Relaxed structures: Ibam Ba2ZnAs2(010) on P42/mnm SnO2(100)

2 cells of Ba2ZnAs2(010) on 6 of SnO2(100), with [10-1] along [010]; the film is strained by +3.4% and −1.8% in the plane and +0.0% along its normal. The learned potential PET-MAD placed the film on the substrate, for up to three pairs of terminations. DFT then relaxed up to 6 Å on each side of the interface, with the rest of the substrate held and the rest of the film rigid, and the same atoms of each slab alone.

The interface (32 As, 32 Ba, 96 O, 48 Sn and 16 Zn atoms), relaxed in r2SCAN+rVV10:
224
Lattice="0 9.5039 0 -9.6145 0 0 0 0 60.48" pbc="T T F"
O -6.41 1.725 7.594
O -3.206 1.725 7.594
O -0.001 1.725 7.594
O -6.41 6.477 7.594
O -3.206 6.477 7.594
O -0.001 6.477 7.594
Sn -8.013 2.321 8.628
Sn -4.808 2.321 8.628
Sn -1.603 2.321 8.628
Sn -8.013 7.073 8.628
Sn -4.808 7.073 8.628
Sn -1.603 7.073 8.628
O -6.41 3.425 9.487
O -3.205 3.425 9.487
O 0 3.425 9.487
O -6.41 8.177 9.487
O -3.205 8.177 9.487
O 0 8.177 9.487
O -8.013 0.973 10.145
O -4.809 0.973 10.145
O -1.604 0.973 10.145
O -8.013 5.725 10.145
O -4.809 5.725 10.145
O -1.604 5.725 10.145
Sn -6.411 0.005 11.03
Sn -3.206 0.005 11.03
Sn -0.001 0.005 11.03
Sn -6.411 4.757 11.03
Sn -3.206 4.757 11.03
Sn -0.001 4.757 11.03
O -8.013 3.822 11.937
O -4.809 3.822 11.937
O -1.604 3.822 11.937
O -8.013 8.574 11.937
O -4.809 8.574 11.937
O -1.604 8.574 11.937
O -6.41 1.451 12.489
O -3.205 1.451 12.489
O 0 1.451 12.489
O -6.41 6.203 12.489
O -3.205 6.203 12.489
O 0 6.203 12.489
Sn -8.012 2.376 13.402
Sn -4.807 2.376 13.402
Sn -1.602 2.376 13.402
Sn -8.012 7.128 13.402
Sn -4.807 7.128 13.402
Sn -1.602 7.128 13.402
O -6.41 3.3 14.325
O -3.205 3.3 14.325
O 0 3.3 14.325
O -6.41 8.052 14.325
O -3.205 8.052 14.325
O 0 8.052 14.325
O -8.012 0.923 14.854
O -4.807 0.923 14.854
O -1.602 0.923 14.854
O -8.012 5.676 14.854
O -4.807 5.676 14.854
O -1.602 5.676 14.854
Sn -6.41 0 15.778
Sn -3.205 0 15.778
Sn 0 0 15.778
Sn -6.41 4.752 15.778
Sn -3.205 4.752 15.778
Sn 0 4.752 15.778
O -8.012 3.828 16.701
O -4.807 3.828 16.701
O -1.602 3.828 16.701
O -8.012 8.58 16.701
O -4.807 8.58 16.701
O -1.602 8.58 16.701
O -6.41 1.452 17.23
O -3.205 1.452 17.23
O 0 1.452 17.23
O -6.41 6.204 17.23
O -3.205 6.204 17.23
O 0 6.204 17.23
Sn -8.012 2.376 18.154
Sn -4.807 2.376 18.154
Sn -1.602 2.376 18.154
Sn -8.012 7.128 18.154
Sn -4.807 7.128 18.154
Sn -1.602 7.128 18.154
O -6.41 3.3 19.077
O -3.205 3.3 19.077
O 0 3.3 19.077
O -6.41 8.052 19.077
O -3.205 8.052 19.077
O 0 8.052 19.077
O -8.012 0.923 19.606
O -4.807 0.923 19.606
O -1.602 0.923 19.606
O -8.012 5.676 19.606
O -4.807 5.676 19.606
O -1.602 5.676 19.606
Sn -6.41 0 20.53
Sn -3.205 0 20.53
Sn 0 0 20.53
Sn -6.41 4.752 20.53
Sn -3.205 4.752 20.53
Sn 0 4.752 20.53
O -4.805 3.826 21.45
O -8.015 8.578 21.448
O -8.014 3.834 21.453
O -1.6 3.831 21.471
O -4.804 8.585 21.451
O -1.603 8.58 21.469
O -6.413 1.42 22.02
O -3.192 1.434 22.02
O -0.008 1.437 22.024
O -6.406 6.174 22.015
O -3.195 6.185 22.022
O -0.015 6.183 22.018
Sn -8.023 2.388 22.886
Sn -4.795 2.369 22.882
Sn -1.599 2.39 22.939
Sn -8.024 7.122 22.878
Sn -4.798 7.138 22.881
Sn -1.604 7.131 22.933
O -6.401 3.33 23.776
O -3.216 3.347 23.831
O -9.608 8.091 23.827
O -6.419 8.085 23.765
O -3.214 8.09 23.847
O -9.598 3.344 23.863
O -4.788 5.814 24.443
O -1.622 1.044 24.503
O -8.025 1.064 24.457
O -4.814 1.062 24.473
O -8.011 5.81 24.453
O -1.584 5.814 24.537
Sn -6.388 4.744 25.18
Sn -6.432 9.48 25.198
Sn -3.199 4.726 25.309
Sn -3.253 9.447 25.35
Sn -9.612 9.475 25.29
Sn -9.571 4.707 25.381
O -4.926 8.768 26.346
O -1.612 3.982 26.361
O -7.875 4.114 26.398
O -4.839 4.127 26.382
O -7.986 8.82 26.366
O -1.598 8.838 26.396
Ba -6.266 3.746 28.641
Ba -6.486 8.226 28.583
Ba -1.811 3.384 28.849
Ba -1.301 8.496 28.904
As -4.203 1.03 29.48
As -8.578 1.448 29.48
As -9.057 5.763 29.465
As -3.733 6.198 29.476
Zn -6.397 1.225 30.802
Zn -8.781 3.616 30.802
Zn -3.996 8.363 30.794
Zn -1.594 5.954 30.868
As -6.647 3.375 32.257
As -1.312 3.849 32.312
As -1.853 8.119 32.313
As -6.134 8.613 32.256
Ba -9.06 0.979 32.706
Ba -3.729 1.512 32.703
Ba -4.279 5.73 32.688
Ba -8.514 6.271 32.68
Ba -6.637 3.362 35.684
Ba -1.315 3.879 35.684
Ba -1.829 8.114 35.684
Ba -6.123 8.631 35.684
As -9.041 1.026 36.108
As -3.72 1.464 36.11
As -4.234 5.778 36.108
As -8.527 6.216 36.11
Zn -3.973 3.621 37.537
Zn -8.781 8.373 37.537
Zn -1.571 1.245 37.564
Zn -6.378 5.997 37.564
As -1.827 3.401 38.993
As -6.123 3.839 38.993
As -6.634 8.153 38.993
As -1.316 8.591 38.993
Ba -4.232 0.986 39.418
Ba -8.525 1.503 39.419
Ba -9.039 5.738 39.418
Ba -3.718 6.255 39.419
Ba -1.829 3.362 42.4
Ba -6.123 3.879 42.4
Ba -6.637 8.114 42.4
Ba -1.315 8.631 42.4
As -4.234 1.026 42.825
As -8.527 1.464 42.826
As -9.041 5.778 42.825
As -3.72 6.216 42.826
Zn -6.378 1.245 44.281
Zn -8.781 3.621 44.254
Zn -1.571 5.997 44.281
Zn -3.973 8.373 44.254
As -6.634 3.401 45.71
As -1.316 3.839 45.709
As -1.827 8.153 45.71
As -6.123 8.591 45.709
Ba -9.039 0.986 46.135
Ba -3.718 1.503 46.136
Ba -4.232 5.738 46.135
Ba -8.525 6.255 46.136
Ba -6.645 3.368 49.077
Ba -1.309 3.887 49.076
Ba -1.838 8.12 49.077
Ba -6.117 8.639 49.076
As -9.023 1.029 49.537
As -3.734 1.47 49.54
As -4.216 5.781 49.537
As -8.541 6.222 49.54
Zn -1.567 1.254 50.934
Zn -3.973 3.628 50.907
Zn -6.374 6.006 50.934
Zn -8.78 8.38 50.907
As -1.813 3.406 52.354
As -6.136 3.847 52.352
As -6.62 8.158 52.354
As -1.329 8.599 52.352
Ba -4.163 1.063 52.801
Ba -8.588 1.435 52.803
Ba -8.97 5.815 52.801
Ba -3.781 6.187 52.803

The strained slab of Ibam Ba2ZnAs2(010) alone (32 As, 32 Ba and 16 Zn atoms), relaxed in r2SCAN+rVV10:
80
Lattice="0 9.5039 0 -9.6145 0 0 0 0 38.4" pbc="T T F"
Ba -1.655 3.353 7.31
Ba -6.07 3.73 7.309
Ba -6.461 8.103 7.31
Ba -1.262 8.482 7.31
As -4.084 0.969 7.74
As -8.452 1.365 7.74
As -8.891 5.721 7.741
As -3.644 6.117 7.741
Zn -6.269 1.166 9.183
Zn -8.67 3.543 9.154
Zn -1.461 5.918 9.184
Zn -3.862 8.296 9.154
As -6.508 3.323 10.575
As -1.219 3.761 10.576
As -1.7 8.075 10.576
As -6.026 8.514 10.575
Ba -8.938 0.907 11.007
Ba -3.601 1.428 11.008
Ba -4.131 5.66 11.007
Ba -8.406 6.178 11.008
Ba -6.524 3.279 13.977
Ba -1.203 3.797 13.977
Ba -1.716 8.031 13.977
Ba -6.01 8.549 13.977
As -8.928 0.943 14.401
As -3.607 1.381 14.403
As -4.121 5.695 14.401
As -8.414 6.133 14.403
Zn -3.861 3.539 15.831
Zn -8.668 8.291 15.831
Zn -1.458 1.163 15.857
Zn -6.265 5.915 15.857
As -1.714 3.319 17.286
As -6.01 3.757 17.286
As -6.521 8.071 17.286
As -1.203 8.509 17.286
Ba -4.119 0.904 17.711
Ba -8.412 1.42 17.712
Ba -8.926 5.655 17.711
Ba -3.605 6.172 17.712
Ba -1.716 3.279 20.693
Ba -6.01 3.797 20.694
Ba -6.524 8.031 20.693
Ba -1.203 8.549 20.694
As -4.121 0.943 21.118
As -8.414 1.381 21.12
As -8.928 5.695 21.118
As -3.607 6.133 21.12
Zn -8.668 3.539 22.547
Zn -3.861 8.291 22.547
Zn -6.265 1.163 22.574
Zn -1.458 5.915 22.574
As -6.521 3.319 24.003
As -1.203 3.757 24.003
As -1.714 8.071 24.003
As -6.01 8.509 24.003
Ba -8.926 0.904 24.428
Ba -3.605 1.42 24.429
Ba -4.119 5.655 24.428
Ba -8.412 6.172 24.429
Ba -6.532 3.286 27.37
Ba -1.197 3.805 27.37
Ba -1.725 8.038 27.37
Ba -6.004 8.557 27.37
As -8.91 0.947 27.83
As -3.621 1.388 27.833
As -4.103 5.699 27.83
As -8.428 6.14 27.833
Zn -1.454 1.172 29.227
Zn -3.86 3.546 29.2
Zn -6.261 5.924 29.227
Zn -8.667 8.298 29.2
As -1.7 3.324 30.648
As -6.024 3.765 30.646
As -6.507 8.076 30.648
As -1.216 8.517 30.646
Ba -4.05 0.98 31.094
Ba -8.476 1.353 31.096
Ba -8.858 5.732 31.094
Ba -3.668 6.104 31.096
